Relaxed structures from a DFT study of interstitial O near the interface of amorphous SiO2 on amorphous InGaZnO4

They can include metastable forms and reference structures, such as a clean host or a free molecule. Learned potentials proposed many of the starting structures, and made any amorphous part.

A periodic cell (Ga20In20O151Si35Zn20, charge -2), relaxed in r2SCAN:
246
Lattice="11 0 0 0 11 0 0 0 26.3236" pbc="T T T"
O 4.735 10.232 0.03
O 6.97 4.53 0.15
O 7.58 9.956 0.139
O 4.635 4 0.45
O 6.456 1.904 0.457
O 1.613 7.466 0.532
O 2.601 2.39 0.595
Zn 0.535 5.76 0.597
Ga 6.24 0.159 0.696
O 2.093 10.331 0.742
Zn 9.584 2.101 0.776
O 9.662 6.182 0.929
In 5.521 5.851 1.051
O 6.769 7.493 1.165
O 10.011 9.239 1.161
O 0.151 1.919 1.926
Zn 3.073 3.889 1.9
In 8.76 7.683 1.909
Ga 0.993 8.825 1.861
In 1.956 1.014 2.076
O 9.097 3.414 2.19
O 1.177 4.744 2.192
O 6.05 10.783 2.469
O 4.328 5.447 2.735
Zn 4.614 9.399 2.698
Ga 10.849 3.499 2.9
O 2.703 8.497 2.862
O 10.964 7.59 3.044
O 0.763 10.349 3.148
Zn 7.854 2.529 3.241
O 5.993 2.899 3.203
O 3.513 10.945 3.285
O 3.138 2.531 3.371
O 8.175 8.612 3.683
Zn 0.804 5.964 3.802
Zn 3.642 7.023 3.777
Zn 7.422 10.369 3.822
Ga 5.559 4.554 3.855
O 7.001 5.69 3.922
In 4.973 1.27 3.995
O 8.57 0.93 4.138
Ga 2.247 9.921 4.199
O 5.136 8.256 4.256
O 0.621 2.564 4.386
O 10.311 4.758 4.424
In 10.653 0.689 4.628
In 9.967 8.208 4.797
Zn 6.842 7.463 4.855
O 2.379 6.149 4.956
Ga 2.383 2.27 5.095
In 8.419 4.993 5.343
O 6.172 10.974 5.255
O 1.798 0.487 5.43
O 4.762 4.65 5.505
O 7.248 3.258 5.664
O 2.691 9 5.712
O 10.502 9.916 5.729
O 4.132 1.928 5.87
O 8.58 7.018 5.879
Zn 5.028 9.362 5.945
Zn 10.86 3.595 6.048
O 0.183 7.101 6.149
In 7.865 1.286 6.301
Ga 3.139 5.001 6.316
O 9.984 1.834 6.374
O 1.885 3.594 6.48
Ga 1.91 7.54 6.507
Ga 5.667 3.618 6.798
O 6.187 7.989 6.933
O 9.447 4.795 7.293
In 2.003 10.507 7.281
O 3.032 6.421 7.465
Ga 9.986 6.651 7.511
O 8.108 10.559 7.481
Ga 4.46 1.05 7.56
O 6.095 1.878 7.607
Zn 9.991 9.92 7.595
O 4.264 10.213 7.551
O 6.595 5.009 7.736
O 4.051 3.926 7.948
Ga 7.512 8.857 7.856
O 1.601 8.65 8.204
O 2.751 1.278 8.289
Zn 10.336 1.72 8.337
O 9.214 8.179 8.293
Ga 2.363 3.072 8.406
Zn 5.643 6.662 8.367
O 0.298 0.023 8.463
O 8.452 2.256 8.516
Ga 7.995 4.077 8.576
O 0.348 6.187 8.801
O 0.551 3.21 8.897
Ga 6.81 1.499 9.402
In 2.276 6.986 9.407
O 4.347 7.67 9.502
O 6.825 9.086 9.577
O 5.05 0.736 9.731
Ga 10.772 4.688 9.661
In 4.753 9.661 9.681
Zn 4.827 4.128 9.835
O 6.608 3.334 9.943
Zn 0.911 9.663 9.948
O 8.939 4.915 9.958
O 3.118 3.091 10.248
O 6.271 6.142 10.465
O 3.455 5.612 10.608
O 2.833 10.138 10.724
In 8.356 9.641 10.832
O 7.672 0.719 10.879
In 3.136 1.156 10.893
O 10.306 10.329 10.854
O 1.371 8.033 11.101
Ga 7.917 5.87 11.223
O 0.52 5.003 11.342
Ga 4.764 6.768 11.32
O 9.764 2.541 11.442
Zn 2.345 4.292 11.527
O 8.973 7.314 11.66
Ga 10.568 0.913 11.788
In 7.732 2.728 11.761
O 1.266 1.6 11.949
O 4.74 8.515 12.059
In 0.128 6.92 12.343
O 5.724 2.541 12.373
Zn 10.578 3.85 12.623
O 7.609 4.681 12.608
In 2.681 8.964 12.687
O 7.548 9.485 12.761
O 3.599 1.127 13.011
O 4.557 5.736 13.095
O 9.923 0.079 13.387
O 2.173 6.888 13.404
Zn 7.895 0.259 13.523
Si 5.091 1.551 13.523
O 2.435 4.184 13.468
Zn 8.502 7.937 13.518
Ga 5.75 9.219 13.51
O 5.918 0.149 13.654
O 10.227 5.513 13.656
O 10.392 8.411 13.693
O 1.365 10.18 13.759
In 5.941 4.229 13.886
Si 3.1 5.641 13.896
In 1.897 2.025 13.959
O 8.201 2.113 13.99
Si 10.824 9.911 14.123
O 10.852 2.695 14.16
O 6.677 7.799 14.412
O 4.074 9.222 14.504
O 5.05 2.541 14.778
Si 9.443 2.544 14.961
Si 9.745 5.444 15.193
O 8.661 6.646 15.448
O 9.059 4.022 15.53
O 6.339 5.329 15.522
O 3.401 5.661 15.493
Si 7.01 6.748 15.62
O 10.365 10.047 15.689
O 2.073 1.998 15.954
O 0.036 5.633 16.137
Si 4.051 9.688 16.065
O 9.68 1.551 16.218
O 5.376 10.586 16.276
O 2.737 10.508 16.5
O 7.894 10.725 16.522
Si 9.492 0.005 16.646
Si 3.597 5.124 17.009
O 6.651 7.414 17.05
Si 2.465 0.996 17.121
O 4.413 3.755 17.057
O 4.209 8.455 17.087
Si 6.505 0.181 17.239
O 6.323 1.786 17.35
O 2.107 4.928 17.641
Si 0.582 5.465 17.632
Si 4.975 2.523 17.903
Si 5.256 7.51 17.87
O 3.795 1.42 17.968
O 4.451 6.12 17.971
O 1.294 0.913 18.239
O 9.951 10.735 18.167
O 0.54 6.957 18.274
O 10.619 4.483 18.496
O 6.415 10.573 18.741
Si 10.944 0.658 19.056
O 10.105 2.016 19.32
O 5.722 8.102 19.316
O 5.38 3.05 19.387
O 2.576 8.099 19.573
Si 1.153 7.333 19.706
Si 10.39 3.526 19.78
Si 5.824 9.629 19.902
O 4.287 9.963 20.313
O 3.174 3.92 20.5
O 1.405 5.965 20.51
O 0.155 8.313 20.515
O 0.281 10.947 20.46
O 0.714 3.464 20.693
Si 4.769 3.799 20.664
O 9.181 4.069 20.724
O 5.293 5.33 20.794
Si 3.314 8.792 20.847
Si 1.824 4.534 21.11
O 6.663 9.813 21.257
Si 0.591 9.644 21.351
O 4.068 7.62 21.684
O 2.163 9.504 21.729
O 5.109 2.97 22.003
Si 5.044 6.37 22.012
Si 8.899 3.878 22.312
O 6.505 6.912 22.363
O 7.676 2.858 22.515
O 1.936 4.766 22.694
O 10.805 9.72 22.736
O 8.901 7.9 22.755
Si 6.732 10.319 22.818
O 6.096 0.799 23.018
Si 6.211 2.405 23.042
O 10.248 3.395 23.05
O 8.51 5.296 23.022
O 8.329 10.478 23.087
Si 7.848 6.772 23.216
O 4.418 5.52 23.257
Si 9.4 9.315 23.387
O 6.058 9.275 23.819
Si 3.011 4.971 23.879
O 5.925 3.033 24.503
O 3.128 3.509 24.57
Si 10.663 3.453 24.63
O 2.513 6.178 24.843
O 7.555 6.829 24.811
O 0.833 2.365 24.882
O 2.964 0.745 24.962
O 2.869 8.954 25.015
O 9.573 9.111 24.969
O 0.01 4.957 25.161
Si 2.391 2.256 25.332
O 9.271 3.18 25.441
In 8.753 5.22 25.74
In 6.22 8.415 25.652
Si 2.832 7.489 25.753
Si 3.154 10.358 25.825
O 9.642 0.548 26.093
Si 5.956 3.284 26.117
O 4.382 7.29 26.269
Si 9.264 10.052 26.268

A periodic cell (Ga20In20O151Si35Zn20), relaxed in r2SCAN:
246
Lattice="11 0 0 0 11 0 0 0 26.3236" pbc="T T T"
Si 9.354 10.088 0.105
Zn 0.526 5.946 0.225
O 7.667 10.01 0.175
O 9.835 0.557 0.419
O 6.8 1.921 0.399
O 1.53 7.683 0.412
O 4.725 3.758 0.533
Zn 8.912 2.156 0.606
Ga 6.326 0.195 0.728
O 2.194 2.456 0.681
O 2.241 10.503 0.772
In 5.465 5.836 0.903
O 9.675 6.049 0.89
O 6.763 7.456 1.119
O 10.014 9.047 1.187
O 1.72 5.057 1.498
Zn 3.224 3.789 1.852
In 8.741 7.518 1.937
Ga 0.89 8.682 1.935
In 1.883 1.004 2.172
O 8.967 3.225 2.211
O 6.053 10.792 2.48
O 0.958 4.732 2.702
O 4.434 5.43 2.674
Zn 4.615 9.376 2.721
O 2.666 8.43 2.841
Ga 10.548 3.553 3.008
O 10.87 7.483 3.135
O 0.738 10.242 3.12
O 5.98 2.842 3.167
O 0.4 1.974 3.316
O 3.511 10.908 3.336
O 3.135 2.518 3.401
Zn 7.818 2.442 3.518
Zn 3.641 6.948 3.682
O 8.141 8.527 3.692
Ga 5.606 4.523 3.809
Zn 7.377 10.271 3.867
In 5.016 1.198 4.005
O 7.07 5.626 3.98
Ga 2.24 9.832 4.148
Zn 0.671 5.986 4.208
O 5.118 8.203 4.244
O 8.555 0.789 4.259
O 10.267 4.471 4.632
In 10.646 0.596 4.687
In 9.906 8.233 4.847
Zn 6.815 7.405 4.879
O 2.451 6.19 4.989
Ga 2.558 2.239 5.145
O 6.134 10.873 5.278
O 1.756 0.587 5.388
O 4.777 4.582 5.456
In 8.333 4.935 5.523
O 7.264 3.107 5.583
O 2.669 9.033 5.715
O 10.66 9.834 5.819
O 4.259 1.909 5.915
O 8.607 6.977 5.937
Zn 5 9.298 5.964
O 0.216 6.992 6.095
O 1.873 3.577 6.268
Ga 3.176 4.994 6.297
In 7.914 1.211 6.38
O 10.097 1.824 6.351
Zn 10.861 3.616 6.423
Ga 1.94 7.533 6.525
Ga 5.615 3.467 6.732
O 6.198 7.918 6.938
In 1.971 10.492 7.242
O 9.45 4.768 7.365
O 8.187 10.44 7.412
O 3.052 6.389 7.48
Ga 10.008 6.631 7.519
O 6.126 1.795 7.631
O 6.614 4.888 7.626
O 4.242 10.131 7.586
Ga 4.492 0.948 7.657
Zn 10.047 9.813 7.687
O 4.011 3.895 7.909
Ga 7.516 8.79 7.885
O 2.734 1.26 8.19
O 1.571 8.613 8.169
Zn 5.628 6.585 8.347
O 9.223 8.115 8.335
Zn 10.337 1.637 8.391
Ga 2.39 3.03 8.44
O 8.472 2.202 8.477
O 0.322 10.991 8.501
Ga 7.945 4.012 8.639
O 0.545 3.251 8.72
O 0.368 6.152 8.777
Ga 6.789 1.458 9.435
In 2.281 6.962 9.414
O 4.351 7.621 9.505
O 6.838 9.098 9.588
O 5.006 0.709 9.709
Ga 10.764 4.673 9.652
In 4.752 9.604 9.742
O 6.601 3.295 9.934
Zn 4.817 4.098 9.853
O 8.934 4.877 9.965
Zn 0.928 9.651 10.001
O 3.103 3.031 10.242
O 6.276 6.091 10.418
O 3.475 5.551 10.588
O 2.834 10.109 10.749
O 7.655 0.686 10.864
In 8.351 9.615 10.905
O 10.301 10.318 10.868
In 3.136 1.12 10.975
O 1.377 7.999 11.091
Ga 7.914 5.842 11.231
O 0.527 4.967 11.316
Ga 4.777 6.727 11.316
O 9.761 2.502 11.415
Zn 2.352 4.264 11.533
O 8.952 7.298 11.665
Ga 10.568 0.885 11.835
In 7.733 2.651 11.824
O 1.265 1.592 11.964
O 4.762 8.496 12.039
In 0.131 6.904 12.348
O 5.702 2.506 12.353
Zn 10.562 3.831 12.6
O 7.6 4.637 12.595
In 2.696 8.93 12.729
O 7.576 9.473 12.835
O 3.597 1.104 13.056
O 4.571 5.718 13.075
O 9.921 0.055 13.422
O 2.186 6.863 13.389
Si 5.101 1.53 13.537
O 2.453 4.167 13.461
Ga 5.756 9.192 13.522
O 10.229 5.494 13.634
Zn 8.509 7.892 13.555
O 5.927 0.13 13.654
Zn 7.906 0.202 13.738
O 10.404 8.388 13.699
O 1.367 10.161 13.756
In 5.949 4.216 13.903
Si 3.118 5.623 13.893
In 1.896 2.03 13.987
O 8.213 2.103 14.013
O 10.854 2.689 14.135
Si 10.834 9.884 14.149
O 6.635 7.741 14.393
O 4.079 9.21 14.504
O 5.088 2.526 14.785
Si 9.465 2.552 14.972
Si 9.76 5.456 15.182
O 8.653 6.649 15.402
O 9.093 4.031 15.537
O 6.359 5.29 15.545
O 3.433 5.644 15.481
Si 6.999 6.725 15.619
O 10.375 10.027 15.715
O 2.1 2.022 15.967
O 0.045 5.702 16.115
Si 4.057 9.692 16.07
O 9.729 1.554 16.212
O 5.382 10.597 16.263
O 7.899 10.774 16.445
O 2.743 10.518 16.487
Si 9.505 0.014 16.65
Si 3.601 5.12 17.011
O 6.657 7.409 17.04
Si 2.47 1.001 17.128
O 4.399 3.74 17.071
O 4.225 8.462 17.09
Si 6.515 0.188 17.227
O 6.316 1.786 17.39
O 2.099 4.961 17.62
Si 0.59 5.536 17.615
Si 4.963 2.521 17.938
Si 5.266 7.505 17.87
O 3.79 1.409 17.996
O 4.461 6.115 17.965
O 1.271 0.917 18.21
O 9.911 10.781 18.187
O 0.584 7.028 18.256
O 10.601 4.579 18.475
O 6.481 10.528 18.705
Si 10.921 0.725 19.044
O 10.102 2.102 19.271
O 5.741 8.079 19.319
O 5.347 3.072 19.423
O 2.617 8.15 19.575
Si 10.346 3.614 19.745
Si 1.173 7.421 19.694
Si 5.891 9.607 19.887
O 4.372 9.983 20.329
O 3.104 4.007 20.408
O 0.268 0.064 20.469
O 0.18 8.432 20.472
O 9.09 4.142 20.647
O 1.372 6.073 20.551
O 0.636 3.581 20.708
Si 4.682 3.837 20.664
Si 3.347 8.851 20.848
O 5.247 5.346 20.867
Si 1.786 4.619 21.088
O 6.769 9.773 21.225
Si 0.621 9.75 21.323
O 4.051 7.67 21.724
O 2.196 9.612 21.69
O 4.909 2.996 22.029
Si 5.029 6.423 22.053
Si 8.789 3.967 22.226
O 6.506 6.981 22.347
O 7.492 3.049 22.455
O 1.973 4.782 22.681
O 10.855 9.818 22.723
O 6.083 0.818 22.834
O 8.928 8.041 22.826
Si 6.784 10.36 22.755
O 10.094 3.354 22.95
Si 6.09 2.417 22.963
O 8.529 5.408 22.985
O 8.362 10.613 23.086
Si 7.86 6.895 23.18
O 4.418 5.616 23.351
Si 9.457 9.475 23.408
O 6.137 9.343 23.806
Si 2.962 5.111 23.904
O 5.815 2.866 24.498
Si 10.58 3.457 24.495
O 0.781 2.411 24.752
O 3.002 3.75 24.794
O 2.41 6.394 24.762
O 7.572 6.934 24.785
O 10.881 5.008 24.933
O 3.047 0.974 25.023
O 2.943 9.156 25.002
O 9.71 9.41 24.995
Si 2.281 2.393 25.387
O 9.209 3.197 25.356
In 8.736 5.301 25.572
In 6.248 8.496 25.642
Si 2.808 7.68 25.695
Si 3.241 10.55 25.831
Si 6.025 3.22 26.058
O 4.343 7.361 26.234
O 6.925 4.576 26.264
O 4.848 10.373 26.284

A periodic cell (Ga20In20O151Si35Zn20, charge -1, net moment 1 μB), relaxed in r2SCAN:
246
Lattice="11 0 0 0 11 0 0 0 26.3236" pbc="T T T"
O 7.632 10.021 0.173
Si 9.308 10.041 0.15
O 4.699 10.304 0.17
O 6.782 1.897 0.379
O 1.593 7.426 0.531
O 4.684 3.753 0.576
Zn 0.516 5.685 0.627
O 9.827 0.476 0.656
Zn 8.951 2.244 0.673
O 2.265 2.398 0.692
O 1.926 10.411 0.714
Ga 6.265 0.197 0.759
In 5.469 5.791 0.982
O 10.904 2.827 1.056
O 9.602 5.926 1.052
O 6.752 7.44 1.144
O 9.996 8.934 1.123
In 0.85 0.978 1.635
Ga 0.939 8.683 1.909
Zn 2.985 3.777 1.976
In 8.707 7.477 1.992
O 1.203 4.828 2.283
O 8.986 3.21 2.359
O 6.11 10.85 2.517
O 4.322 5.505 2.674
Zn 4.593 9.525 2.715
Ga 10.773 3.627 2.822
O 2.658 8.57 2.822
O 10.926 7.495 3.103
O 0.612 10.316 3.077
O 6.058 2.889 3.163
O 3.542 0.053 3.326
O 0.676 2.12 3.55
Zn 7.835 2.441 3.627
O 3.439 2.949 3.644
Zn 3.644 7.085 3.685
O 8.173 8.557 3.699
Ga 5.446 4.502 3.801
O 6.973 5.632 3.914
Zn 0.812 5.937 3.941
Zn 7.389 10.296 3.9
In 4.996 1.319 4.029
Ga 2.218 10.067 4.081
O 5.133 8.296 4.2
O 8.597 0.787 4.304
O 10.363 4.567 4.478
In 10.665 0.666 4.745
Zn 6.801 7.407 4.837
In 9.969 8.224 4.83
O 2.446 6.22 4.942
Ga 2.444 2.295 5.013
In 8.387 4.947 5.337
O 6.155 10.971 5.294
O 1.775 0.602 5.413
O 4.823 4.716 5.523
O 7.291 3.144 5.625
O 2.618 9.098 5.62
O 10.622 9.866 5.815
O 8.612 6.961 5.864
Zn 5.003 9.388 5.897
O 4.207 1.97 5.967
O 0.232 7.021 6.102
O 1.839 3.607 6.261
Zn 10.858 3.695 6.3
Ga 3.145 4.989 6.253
In 7.901 1.219 6.414
O 10.106 1.899 6.362
Ga 1.961 7.576 6.44
Ga 5.591 3.495 6.742
O 6.176 7.958 6.846
In 1.985 10.504 7.235
O 9.423 4.77 7.28
O 3.17 6.464 7.395
Ga 10.007 6.614 7.472
O 4.236 10.156 7.549
O 8.147 10.442 7.465
Ga 4.474 0.983 7.62
O 6.113 1.824 7.65
O 6.519 4.901 7.705
Zn 10.018 9.818 7.676
O 3.967 3.956 7.927
Ga 7.493 8.751 7.866
Zn 5.309 6.585 8.02
O 1.604 8.616 8.14
O 2.741 1.258 8.285
O 9.209 8.091 8.29
Zn 10.371 1.678 8.365
O 8.48 2.202 8.466
Ga 2.409 3.048 8.482
O 0.314 10.99 8.473
Ga 7.934 4.025 8.59
O 0.383 6.126 8.735
O 0.573 3.238 8.797
Ga 6.805 1.445 9.431
In 2.267 6.981 9.37
O 4.367 7.612 9.471
O 6.831 9.039 9.579
O 5.04 0.677 9.719
Ga 10.759 4.676 9.651
In 4.756 9.595 9.698
Zn 4.901 4.195 9.849
O 6.645 3.267 9.948
O 8.924 4.894 9.921
Zn 0.937 9.665 9.972
O 3.186 3.067 10.276
O 6.191 5.93 10.548
O 3.387 5.619 10.595
O 2.838 10.106 10.728
O 10.299 10.301 10.842
O 7.676 0.665 10.871
In 3.165 1.124 10.925
In 8.353 9.588 10.858
O 1.353 8.01 11.074
Ga 7.886 5.8 11.23
O 0.502 4.97 11.323
Ga 4.739 6.731 11.309
O 9.77 2.503 11.409
Zn 2.342 4.274 11.523
O 8.93 7.263 11.651
Ga 10.571 0.877 11.793
In 7.742 2.653 11.8
O 1.275 1.566 11.929
O 4.735 8.487 12.04
In 0.121 6.897 12.332
O 5.721 2.495 12.362
Zn 10.547 3.831 12.61
O 7.658 4.61 12.635
In 2.676 8.93 12.698
O 7.549 9.449 12.785
O 3.602 1.095 13.03
O 4.535 5.7 13.09
O 9.92 0.046 13.385
O 2.162 6.868 13.392
Si 5.099 1.521 13.534
O 2.41 4.167 13.461
Zn 8.487 7.877 13.523
Ga 5.741 9.185 13.51
Zn 7.9 0.199 13.607
O 5.922 0.116 13.661
O 10.242 5.492 13.654
O 10.377 8.38 13.675
O 1.355 10.142 13.758
In 1.894 2.018 13.945
In 5.94 4.209 13.875
Si 3.083 5.617 13.896
O 8.207 2.07 14.004
O 10.847 2.664 14.131
Si 10.814 9.874 14.124
O 6.639 7.748 14.396
O 4.072 9.208 14.508
O 5.074 2.52 14.779
Si 9.454 2.522 14.961
Si 9.746 5.433 15.187
O 8.64 6.623 15.415
O 9.081 4.002 15.529
O 6.33 5.289 15.526
O 3.382 5.647 15.492
Si 6.988 6.715 15.613
O 10.343 10.009 15.687
O 2.124 2.022 15.928
O 0.02 5.666 16.143
Si 4.05 9.687 16.07
O 9.71 1.53 16.212
O 5.376 10.583 16.29
O 2.739 10.519 16.495
O 7.892 10.737 16.522
Si 9.496 10.989 16.649
Si 3.58 5.117 17.011
O 6.638 7.395 17.037
Si 2.477 1.016 17.103
O 4.395 3.746 17.059
O 4.202 8.455 17.096
Si 6.503 0.18 17.258
O 6.317 1.784 17.388
O 2.088 4.941 17.646
Si 0.568 5.49 17.637
Si 4.966 2.53 17.923
Si 5.249 7.498 17.867
O 3.789 1.422 17.988
O 4.442 6.11 17.971
O 1.27 0.972 18.18
O 9.957 10.74 18.173
O 0.536 6.976 18.295
O 10.597 4.511 18.493
O 6.433 10.554 18.756
Si 10.946 0.701 19.028
O 10.083 2.042 19.309
O 5.726 8.079 19.316
O 5.361 3.09 19.402
O 2.58 8.063 19.617
Si 1.122 7.361 19.734
Si 10.37 3.551 19.773
Si 5.835 9.602 19.906
O 4.3 9.944 20.32
O 0.351 0.019 20.428
O 3.161 4.079 20.427
O 0.142 8.395 20.502
O 1.288 6.016 20.602
O 0.704 3.484 20.677
Si 4.738 3.863 20.658
O 9.152 4.103 20.707
O 5.35 5.356 20.865
Si 3.323 8.785 20.87
Si 1.793 4.574 21.1
Si 0.617 9.717 21.326
O 6.669 9.751 21.276
O 4.081 7.632 21.736
O 2.174 9.521 21.738
O 4.977 3.01 22.011
Si 5.068 6.395 22.075
Si 8.852 3.955 22.292
O 7.553 3.031 22.526
O 6.516 6.976 22.456
O 1.959 4.705 22.694
O 10.82 9.866 22.7
Si 6.729 10.362 22.796
O 6.06 0.834 22.872
O 8.935 8.057 22.882
Si 6.119 2.435 22.998
O 10.187 3.402 23.011
O 8.577 5.412 23.011
O 8.317 10.618 23.059
Si 7.899 6.881 23.248
O 4.422 5.538 23.316
Si 9.436 9.52 23.409
Si 2.977 5.031 23.893
O 6.1 9.381 23.895
O 5.793 2.897 24.515
Si 10.586 3.391 24.596
O 2.428 6.302 24.744
O 0.79 2.317 24.779
O 3.034 3.65 24.754
O 7.644 6.919 24.855
O 9.722 9.559 24.989
O 3.008 0.861 25.073
O 2.883 9.04 25.105
O 10.915 4.894 25.172
O 9.114 3.105 25.277
Si 2.308 2.329 25.39
In 8.756 5.242 25.659
Si 2.804 7.531 25.74
In 6.226 8.438 25.686
Si 3.118 10.452 25.924
Si 5.985 3.214 26.096
O 4.368 7.256 26.205
O 6.918 4.551 26.31

A periodic cell (Ga20In20O151Si35Zn20, charge +1, net moment 1 μB), relaxed in r2SCAN:
246
Lattice="11 0 0 0 11 0 0 0 26.3236" pbc="T T T"
O 4.808 10.328 0.022
Zn 0.373 6.065 0.098
Si 9.36 10.062 0.112
O 7.668 9.966 0.186
O 9.822 0.535 0.437
O 6.772 1.875 0.373
O 4.715 3.718 0.532
O 1.562 7.538 0.476
Zn 8.863 2.116 0.593
Ga 6.322 0.149 0.741
O 2.203 2.565 0.738
O 9.56 6.106 0.793
O 2.167 10.496 0.797
In 5.463 5.809 0.885
O 6.693 7.469 1.123
O 10.035 9.019 1.195
O 0.573 4.584 1.742
In 8.666 7.54 1.907
Zn 3.382 3.694 1.961
Ga 0.898 8.657 1.966
In 1.85 1.016 2.179
O 8.836 3.197 2.197
O 1.631 4.891 2.519
O 6.078 10.782 2.501
O 4.428 5.395 2.662
Zn 4.644 9.363 2.73
O 2.674 8.421 2.844
Ga 10.42 3.529 2.963
O 10.917 7.393 3.119
O 0.731 10.231 3.145
O 5.908 2.826 3.167
O 0.355 2.011 3.273
O 3.516 10.897 3.308
O 3.09 2.473 3.447
Zn 7.746 2.396 3.54
Zn 3.67 6.951 3.7
O 8.163 8.521 3.679
Ga 5.628 4.521 3.827
Zn 7.393 10.255 3.9
In 5.013 1.156 4.041
O 7.085 5.624 3.962
O 5.141 8.182 4.247
Ga 2.255 9.836 4.152
O 8.557 0.782 4.279
Zn 0.713 5.946 4.252
O 10.329 4.518 4.525
In 10.653 0.6 4.686
In 9.941 8.21 4.812
Zn 6.841 7.401 4.903
O 2.482 6.163 4.981
Ga 2.575 2.225 5.215
O 6.132 10.838 5.293
O 1.76 0.577 5.386
O 7.283 3.101 5.55
O 4.794 4.577 5.465
In 8.353 4.929 5.509
O 2.699 9.029 5.711
O 10.651 9.823 5.796
O 4.281 1.9 5.935
O 8.634 6.965 5.902
Zn 5.004 9.276 5.992
O 0.245 6.982 6.08
O 10.127 1.846 6.335
O 1.88 3.597 6.265
Ga 3.204 4.995 6.327
In 7.95 1.223 6.404
Zn 10.896 3.623 6.441
Ga 1.955 7.545 6.54
Ga 5.631 3.465 6.746
O 6.227 7.914 6.947
O 9.492 4.764 7.315
In 2 10.489 7.257
O 8.209 10.449 7.427
O 3.079 6.409 7.478
Ga 10.035 6.626 7.511
O 6.151 1.797 7.63
O 6.652 4.881 7.606
O 4.246 10.126 7.606
Ga 4.516 0.941 7.7
Zn 10.071 9.799 7.675
O 4.024 3.905 7.916
Ga 7.535 8.803 7.903
O 2.746 1.277 8.17
O 1.569 8.609 8.158
O 9.241 8.104 8.31
Zn 10.364 1.636 8.402
Zn 5.655 6.595 8.371
O 8.501 2.208 8.466
Ga 2.413 3.037 8.482
O 0.338 10.987 8.489
Ga 7.957 4.008 8.646
O 0.565 3.253 8.731
O 0.397 6.139 8.758
Ga 6.808 1.46 9.442
In 2.291 6.972 9.422
O 4.359 7.629 9.511
O 6.858 9.097 9.605
O 5.019 0.715 9.705
Ga 10.782 4.679 9.662
In 4.772 9.605 9.784
O 6.623 3.296 9.931
Zn 4.843 4.11 9.89
O 8.948 4.916 9.928
Zn 0.93 9.669 10.021
O 3.133 3.032 10.262
O 6.269 6.076 10.409
O 3.477 5.555 10.589
O 2.842 10.121 10.754
O 7.664 0.69 10.866
In 8.363 9.624 10.94
O 10.305 10.349 10.862
In 3.141 1.126 11.011
O 1.378 8.01 11.087
Ga 7.919 5.847 11.222
O 0.533 4.98 11.323
Ga 4.778 6.731 11.326
O 9.76 2.525 11.41
Zn 2.357 4.271 11.545
O 8.944 7.311 11.663
Ga 10.57 0.909 11.846
In 7.733 2.639 11.851
O 1.268 1.619 11.971
O 4.774 8.511 12.033
O 5.692 2.508 12.346
In 0.137 6.918 12.356
Zn 10.554 3.849 12.608
O 7.601 4.641 12.581
In 2.7 8.937 12.743
O 7.585 9.484 12.866
O 3.593 1.111 13.082
O 4.573 5.728 13.073
O 9.917 0.068 13.421
O 2.19 6.873 13.385
Si 5.103 1.54 13.546
O 2.456 4.177 13.469
Ga 5.759 9.2 13.534
O 10.221 5.512 13.635
Zn 8.509 7.889 13.568
O 5.928 0.139 13.657
O 10.404 8.402 13.692
O 1.364 10.177 13.744
Zn 7.905 0.199 13.808
In 5.956 4.229 13.908
Si 3.121 5.633 13.899
In 1.891 2.047 14.005
O 8.209 2.112 14.022
O 10.847 2.701 14.135
Si 10.834 9.898 14.145
O 6.621 7.736 14.389
O 4.075 9.213 14.502
O 5.101 2.541 14.787
Si 9.463 2.566 14.981
Si 9.756 5.472 15.186
O 8.648 6.665 15.402
O 9.09 4.046 15.54
O 3.437 5.655 15.483
O 6.364 5.292 15.553
Si 6.992 6.733 15.624
O 10.378 10.038 15.71
O 2.085 2.033 15.983
O 0.042 5.719 16.115
Si 4.047 9.693 16.071
O 9.727 1.564 16.215
O 5.381 10.587 16.26
O 7.897 10.782 16.419
O 2.736 10.527 16.48
Si 9.504 0.022 16.646
Si 3.595 5.122 17.013
O 6.644 7.422 17.04
Si 2.461 1.003 17.136
O 4.391 3.741 17.068
O 4.207 8.461 17.09
Si 6.514 0.186 17.22
O 6.312 1.783 17.378
O 2.091 4.963 17.616
Si 0.584 5.543 17.616
Si 4.962 2.52 17.928
Si 5.252 7.508 17.87
O 3.788 1.408 17.996
O 4.454 6.115 17.969
O 1.265 0.91 18.221
O 9.897 10.783 18.184
O 0.581 7.031 18.264
O 10.588 4.586 18.471
O 6.49 10.525 18.699
Si 10.908 0.724 19.045
O 10.088 2.102 19.267
O 5.725 8.083 19.32
O 5.357 3.071 19.411
O 2.611 8.17 19.575
Si 10.332 3.615 19.736
Si 1.178 7.421 19.699
Si 5.889 9.61 19.882
O 4.375 9.999 20.334
O 3.091 3.967 20.379
O 0.241 0.058 20.472
O 1.402 6.07 20.548
O 0.18 8.418 20.492
Si 4.67 3.83 20.641
O 0.618 3.583 20.703
O 9.083 4.143 20.654
O 5.203 5.351 20.846
Si 3.341 8.873 20.847
Si 1.788 4.602 21.064
O 6.771 9.765 21.223
Si 0.61 9.749 21.325
O 4.042 7.688 21.727
O 2.188 9.631 21.692
O 4.906 3.002 22.015
Si 5.011 6.432 22.027
Si 8.786 3.947 22.226
O 6.503 6.971 22.298
O 7.492 3.029 22.463
O 1.983 4.741 22.662
O 10.839 9.815 22.727
O 6.068 0.809 22.82
O 8.923 8.019 22.842
Si 6.763 10.348 22.751
Si 6.078 2.405 22.943
O 10.09 3.331 22.959
O 8.508 5.383 23.014
O 8.334 10.584 23.126
Si 7.833 6.885 23.161
O 4.415 5.63 23.342
Si 9.449 9.458 23.416
O 6.081 9.343 23.798
Si 2.96 5.11 23.875
O 5.791 2.852 24.482
Si 10.578 3.438 24.501
O 2.368 6.398 24.71
O 0.79 2.42 24.805
O 3.006 3.774 24.808
O 7.503 6.918 24.761
O 10.855 5.004 24.905
O 9.722 9.382 25.006
O 3.048 0.992 25.122
O 2.884 9.139 25.063
Si 2.293 2.432 25.434
O 9.212 3.178 25.368
In 8.667 5.261 25.485
In 6.212 8.479 25.617
Si 2.799 7.632 25.686
Si 3.205 10.536 25.883
Si 6.006 3.178 26.04
O 4.33 7.302 26.193
O 6.901 4.538 26.257
